Relaxed crystal structures

Ca2FeSbO6 (P21/m), relaxed in r2SCAN+U:
{"group": "P2_1/m", "cell": {"a": 5.437, "b": 7.712, "c": 5.592, "beta": 90}, "sites": [["Ca", "2e", 0.0167, 0.25, 0.5643], ["Ca", "2e", 0.4956, 0.25, 0.0423], ["Fe", "2a", 0, 0, 0], ["Sb", "2d", 0.5, 0, 0.5], ["O", "2e", 0.6002, 0.25, 0.4686], ["O", "2e", 0.9188, 0.25, 0.9743], ["O", "4f", 0.2087, 0.0474, 0.303], ["O", "4f", 0.3058, 0.0485, 0.7894]]}

Sr2FeSbO6 (Cmmm), relaxed in r2SCAN+U:
{"group": "Cmmm", "cell": {"a": 15.882, "b": 7.991, "c": 3.962}, "sites": [["Sr", "4j", 0, 0.2217, 0.5], ["Sr", "4f", 0.25, 0.25, 0.5], ["Fe", "4g", 0.1237, 0, 0], ["Sb", "4g", 0.3755, 0, 0], ["O", "2a", 0, 0, 0], ["O", "2b", 0.5, 0, 0], ["O", "4g", 0.2531, 0, 0], ["O", "8p", 0.1237, 0.2572, 0], ["O", "4h", 0.1263, 0, 0.5], ["O", "4h", 0.3771, 0, 0.5]]}

Sr2FeNbO6 (Cmmm), relaxed in r2SCAN+U:
{"group": "Cmmm", "cell": {"a": 15.926, "b": 7.983, "c": 3.984}, "sites": [["Sr", "4j", 0, 0.2232, 0.5], ["Sr", "4f", 0.25, 0.25, 0.5], ["Fe", "4g", 0.1234, 0, 0], ["Nb", "4g", 0.374, 0, 0], ["O", "2a", 0, 0, 0], ["O", "2b", 0.5, 0, 0], ["O", "4g", 0.2532, 0, 0], ["O", "8p", 0.1252, 0.2555, 0], ["O", "4h", 0.1274, 0, 0.5], ["O", "4h", 0.3765, 0, 0.5]]}

Ba2FeNbO6 (Cmmm), relaxed in r2SCAN+U:
{"group": "Cmmm", "cell": {"a": 16.32, "b": 8.153, "c": 4.048}, "sites": [["Ba", "4j", 0, 0.2333, 0.5], ["Ba", "4f", 0.25, 0.25, 0.5], ["Fe", "4g", 0.1217, 0, 0], ["Nb", "4g", 0.3743, 0, 0], ["O", "2a", 0, 0, 0], ["O", "2b", 0.5, 0, 0], ["O", "4g", 0.256, 0, 0], ["O", "8p", 0.1245, 0.2581, 0], ["O", "4h", 0.128, 0, 0.5], ["O", "4h", 0.3778, 0, 0.5]]}

Ba2FeSbO6 (Cmmm), relaxed in r2SCAN+U:
{"group": "Cmmm", "cell": {"a": 16.26, "b": 8.181, "c": 4.037}, "sites": [["Ba", "4j", 0, 0.232, 0.5], ["Ba", "4f", 0.25, 0.25, 0.5], ["Fe", "4g", 0.1223, 0, 0], ["Sb", "4g", 0.3755, 0, 0], ["O", "2a", 0, 0, 0], ["O", "2b", 0.5, 0, 0], ["O", "4g", 0.2546, 0, 0], ["O", "8p", 0.1234, 0.26, 0], ["O", "4h", 0.127, 0, 0.5], ["O", "4h", 0.3786, 0, 0.5]]}

Ba2FeSbO6 (Cmmm), relaxed in PBE+U:
{"group": "Cmmm", "cell": {"a": 16.441, "b": 8.259, "c": 4.079}, "sites": [["Ba", "4j", 0, 0.2324, 0.5], ["Ba", "4f", 0.25, 0.25, 0.5], ["Fe", "4g", 0.1215, 0, 0], ["Sb", "4g", 0.3751, 0, 0], ["O", "2a", 0, 0, 0], ["O", "2b", 0.5, 0, 0], ["O", "4g", 0.2543, 0, 0], ["O", "8p", 0.1234, 0.2591, 0], ["O", "4h", 0.1264, 0, 0.5], ["O", "4h", 0.3783, 0, 0.5]]}

La2FeAlO6 (Cmmm), relaxed in r2SCAN+U:
{"group": "Cmmm", "cell": {"a": 15.415, "b": 7.712, "c": 3.858}, "sites": [["La", "4j", 0, 0.2557, 0.5], ["La", "4f", 0.25, 0.25, 0.5], ["Fe", "4g", 0.1263, 0, 0], ["Al", "4g", 0.3769, 0, 0], ["O", "2a", 0, 0, 0], ["O", "2b", 0.5, 0, 0], ["O", "4g", 0.2557, 0, 0], ["O", "8p", 0.1241, 0.2584, 0], ["O", "4h", 0.1295, 0, 0.5], ["O", "4h", 0.3789, 0, 0.5]]}

Sr2FeVO6 (Cmmm), relaxed in r2SCAN+U:
{"group": "Cmmm", "cell": {"a": 15.623, "b": 7.775, "c": 3.853}, "sites": [["Sr", "4j", 0, 0.247, 0.5], ["Sr", "4f", 0.25, 0.25, 0.5], ["Fe", "4g", 0.1223, 0, 0], ["V", "4g", 0.3738, 0, 0], ["O", "2a", 0, 0, 0], ["O", "2b", 0.5, 0, 0], ["O", "4g", 0.2598, 0, 0], ["O", "8p", 0.1241, 0.2637, 0], ["O", "4h", 0.1335, 0, 0.5], ["O", "4h", 0.379, 0, 0.5]]}

Ac2FeAlO6 (Cmmm), relaxed in r2SCAN+U:
{"group": "Cmmm", "cell": {"a": 15.681, "b": 7.845, "c": 3.926}, "sites": [["Ac", "4j", 0, 0.2539, 0.5], ["Ac", "4f", 0.25, 0.25, 0.5], ["Fe", "4g", 0.126, 0, 0], ["Al", "4g", 0.3764, 0, 0], ["O", "2a", 0, 0, 0], ["O", "2b", 0.5, 0, 0], ["O", "4g", 0.2551, 0, 0], ["O", "8p", 0.1244, 0.2586, 0], ["O", "4h", 0.1276, 0, 0.5], ["O", "4h", 0.3776, 0, 0.5]]}

Pb2FeNbO6 (Amm2), relaxed in r2SCAN+U:
{"group": "Cm2m", "cell": {"a": 15.703, "b": 8.775, "c": 3.941}, "sites": [["Pb", "2b", 0, 0.29, 0.5], ["Pb", "2b", 0, 0.8471, 0.5], ["Pb", "4e", 0.2646, 0.324, 0.5], ["Fe", "4d", 0.124, 0.0638, 0], ["Nb", "4d", 0.3737, 0.0293, 0], ["O", "2a", 0, 0.0119, 0], ["O", "2a", 0, 0.5035, 0], ["O", "4d", 0.2491, -0.0015, 0], ["O", "4d", 0.1195, 0.2761, 0], ["O", "4d", 0.1283, 0.7385, 0], ["O", "4e", 0.1249, 0.0069, 0.5], ["O", "4e", 0.3746, 0.0013, 0.5]]}
